Relaxed structures: monolayer Sb2Te3 on Cd(0001)

The learned potential PET-MAD placed the sheet on the contact. DFT then relaxed the sheet and the contact's outer planes.

The sheet on a slab of the contact (Cd76Sb18Te27), relaxed in r2SCAN+rVV10:
121
Lattice="12.7899 0 0 -6.395 11.0764 0 0 0 33.4468" pbc="T T F"
Cd 1.683 0.194 7.212
Cd 6.731 0.777 7.212
Cd 11.78 1.36 7.212
Cd 4.039 1.943 7.212
Cd 9.088 2.526 7.212
Cd 1.346 3.109 7.212
Cd 6.395 3.692 7.212
Cd -1.346 4.275 7.212
Cd 3.702 4.858 7.212
Cd 8.751 5.441 7.212
Cd 1.01 6.024 7.212
Cd 6.058 6.607 7.212
Cd -1.683 7.19 7.212
Cd 3.366 7.773 7.212
Cd -4.375 8.356 7.212
Cd 0.673 8.939 7.212
Cd 5.722 9.522 7.212
Cd -2.019 10.105 7.212
Cd 3.029 10.688 7.212
Cd 0 0 10.049
Cd 5.049 0.583 10.049
Cd 10.097 1.166 10.049
Cd 2.356 1.749 10.049
Cd 7.405 2.332 10.049
Cd -0.337 2.915 10.049
Cd 4.712 3.498 10.049
Cd 9.761 4.081 10.049
Cd 2.02 4.664 10.049
Cd 7.068 5.247 10.049
Cd -0.673 5.83 10.049
Cd 4.376 6.413 10.049
Cd -3.366 6.996 10.049
Cd 1.683 7.579 10.049
Cd 6.731 8.162 10.049
Cd -1.01 8.745 10.049
Cd 4.039 9.328 10.049
Cd -3.702 9.91 10.049
Cd 1.346 10.493 10.049
Cd 1.683 0.194 12.821
Cd 6.731 0.777 12.821
Cd 11.78 1.36 12.821
Cd 4.039 1.943 12.821
Cd 9.088 2.526 12.821
Cd 1.346 3.109 12.821
Cd 6.395 3.692 12.821
Cd -1.346 4.275 12.821
Cd 3.702 4.858 12.821
Cd 8.751 5.441 12.821
Cd 1.01 6.024 12.821
Cd 6.058 6.607 12.821
Cd -1.683 7.19 12.821
Cd 3.366 7.773 12.821
Cd -4.375 8.356 12.821
Cd 0.673 8.939 12.821
Cd 5.722 9.522 12.821
Cd -2.019 10.105 12.821
Cd 3.029 10.688 12.821
Cd 7.404 2.331 15.616
Cd 2.019 4.664 15.626
Cd 4.373 6.418 15.629
Cd 4.038 9.328 15.591
Cd -3.702 9.912 15.622
Cd 1.352 10.493 15.627
Cd 6.39 11.071 15.636
Cd -0.337 2.904 15.684
Cd 9.768 4.078 15.706
Cd 7.059 5.254 15.702
Cd -0.674 5.838 15.731
Cd -3.371 6.991 15.732
Cd -0.999 8.749 15.67
Cd 5.043 0.577 15.848
Cd 2.356 1.757 15.823
Cd 4.72 3.495 15.824
Cd 10.09 1.168 15.887
Cd 1.687 7.572 15.886
Cd 6.737 8.168 15.883
Te 1.837 0.734 18.929
Te 6.08 0.706 18.936
Te -0.295 4.42 18.917
Te 3.985 4.395 18.928
Te 8.239 4.403 18.917
Te -2.438 8.093 18.917
Te 10.36 0.727 18.976
Te 1.831 8.091 18.974
Te 6.112 8.097 18.968
Sb -2.428 5.64 20.647
Sb 3.966 1.947 20.662
Sb -0.278 1.961 20.674
Sb 8.239 1.966 20.68
Sb 1.819 5.634 20.676
Sb 6.106 5.616 20.669
Sb -4.548 9.315 20.674
Sb -0.319 9.336 20.676
Sb 3.968 9.328 20.715
Te 10.356 3.178 22.637
Te -0.294 6.86 22.636
Te 3.97 6.863 22.638
Te 8.236 6.873 22.637
Te 1.831 10.562 22.635
Te 6.104 10.566 22.637
Te 1.835 3.173 22.657
Te 6.097 3.18 22.654
Te -2.423 10.562 22.655
Sb 1.835 0.721 24.65
Sb 6.095 0.711 24.65
Sb 10.362 0.717 24.642
Sb -0.292 4.411 24.646
Sb 3.974 4.405 24.65
Sb 8.232 4.403 24.645
Sb -2.431 8.1 24.645
Sb 1.837 8.098 24.642
Sb 6.101 8.1 24.641
Te -0.298 1.942 26.335
Te 3.969 1.946 26.338
Te 8.236 1.948 26.334
Te -2.427 5.638 26.336
Te 1.832 5.641 26.335
Te 6.099 5.643 26.334
Te -4.559 9.325 26.334
Te -0.291 9.33 26.334
Te 3.967 9.33 26.331

The sheet on a slab of the contact (Cd95Sb18Te27), relaxed in r2SCAN+rVV10:
140
Lattice="12.7899 0 0 -6.395 11.0764 0 0 0 36.3878" pbc="T T F"
Cd 0 0 7.335
Cd 5.049 0.583 7.335
Cd 10.097 1.166 7.335
Cd 2.356 1.749 7.335
Cd 7.405 2.332 7.335
Cd -0.337 2.915 7.335
Cd 4.712 3.498 7.335
Cd 9.761 4.081 7.335
Cd 2.02 4.664 7.335
Cd 7.068 5.247 7.335
Cd -0.673 5.83 7.335
Cd 4.376 6.413 7.335
Cd -3.366 6.996 7.335
Cd 1.683 7.579 7.335
Cd 6.731 8.162 7.335
Cd -1.01 8.745 7.335
Cd 4.039 9.328 7.335
Cd -3.702 9.91 7.335
Cd 1.346 10.493 7.335
Cd 1.683 0.194 10.169
Cd 6.731 0.777 10.169
Cd 11.78 1.36 10.169
Cd 4.039 1.943 10.169
Cd 9.088 2.526 10.169
Cd 1.346 3.109 10.169
Cd 6.395 3.692 10.169
Cd -1.346 4.275 10.169
Cd 3.702 4.858 10.169
Cd 8.751 5.441 10.169
Cd 1.01 6.024 10.169
Cd 6.058 6.607 10.169
Cd -1.683 7.19 10.169
Cd 3.366 7.773 10.169
Cd -4.375 8.356 10.169
Cd 0.673 8.939 10.169
Cd 5.722 9.522 10.169
Cd -2.019 10.105 10.169
Cd 3.029 10.688 10.169
Cd 0 0 12.933
Cd 5.049 0.583 12.933
Cd 10.097 1.166 12.933
Cd 2.356 1.749 12.933
Cd 7.405 2.332 12.933
Cd -0.337 2.915 12.933
Cd 4.712 3.498 12.933
Cd 9.761 4.081 12.933
Cd 2.02 4.664 12.933
Cd 7.068 5.247 12.933
Cd -0.673 5.83 12.933
Cd 4.376 6.413 12.933
Cd -3.366 6.996 12.933
Cd 1.683 7.579 12.933
Cd 6.731 8.162 12.933
Cd -1.01 8.745 12.933
Cd 4.039 9.328 12.933
Cd -3.702 9.91 12.933
Cd 1.346 10.493 12.933
Cd 1.683 0.194 15.726
Cd 6.731 0.777 15.726
Cd 11.78 1.36 15.726
Cd 4.039 1.943 15.726
Cd 9.088 2.526 15.726
Cd 1.346 3.109 15.726
Cd 6.395 3.692 15.726
Cd -1.346 4.275 15.726
Cd 3.702 4.858 15.726
Cd 8.751 5.441 15.726
Cd 1.01 6.024 15.726
Cd 6.058 6.607 15.726
Cd -1.683 7.19 15.726
Cd 3.366 7.773 15.726
Cd -4.375 8.356 15.726
Cd 0.673 8.939 15.726
Cd 5.722 9.522 15.726
Cd -2.019 10.105 15.726
Cd 3.029 10.688 15.726
Cd 7.404 2.331 18.524
Cd 2.019 4.664 18.527
Cd 4.373 6.418 18.546
Cd 4.038 9.328 18.493
Cd -3.702 9.912 18.527
Cd 1.352 10.494 18.54
Cd 6.391 11.071 18.548
Cd -0.338 2.903 18.594
Cd 9.769 4.078 18.615
Cd 7.059 5.254 18.608
Cd -0.674 5.839 18.643
Cd -3.372 6.99 18.642
Cd -0.998 8.749 18.58
Cd 5.04 0.577 18.741
Cd 2.357 1.759 18.723
Cd 4.721 3.493 18.721
Cd 10.09 1.17 18.779
Cd 1.686 7.571 18.777
Cd 6.739 8.168 18.774
Te 1.846 0.734 21.783
Te 6.093 0.706 21.79
Te 10.371 0.726 21.837
Te -0.285 4.421 21.767
Te 3.995 4.399 21.781
Te 8.249 4.404 21.766
Te -2.427 8.094 21.767
Te 1.842 8.093 21.835
Te 6.121 8.098 21.829
Sb 3.977 1.948 23.518
Sb -0.268 1.962 23.535
Sb 8.25 1.968 23.541
Sb -2.417 5.641 23.501
Sb 1.827 5.635 23.537
Sb 6.116 5.617 23.53
Sb -4.536 9.315 23.535
Sb -0.308 9.337 23.537
Sb 3.979 9.329 23.583
Te 1.847 3.174 25.514
Te 6.106 3.181 25.512
Te 10.367 3.18 25.492
Te -0.284 6.861 25.492
Te 3.979 6.863 25.496
Te 8.247 6.874 25.492
Te -2.412 10.564 25.512
Te 1.84 10.564 25.493
Te 6.117 10.567 25.495
Sb 1.847 0.723 27.509
Sb 6.104 0.713 27.509
Sb 10.373 0.719 27.5
Sb -0.28 4.412 27.505
Sb 3.984 4.405 27.509
Sb 8.243 4.404 27.504
Sb -2.421 8.102 27.503
Sb 1.847 8.099 27.5
Sb 6.112 8.1 27.5
Te -0.287 1.944 29.192
Te 3.979 1.947 29.196
Te 8.248 1.95 29.192
Te -2.416 5.639 29.193
Te 1.842 5.643 29.192
Te 6.11 5.642 29.192
Te -4.548 9.325 29.192
Te -0.282 9.331 29.192
Te 3.978 9.331 29.188
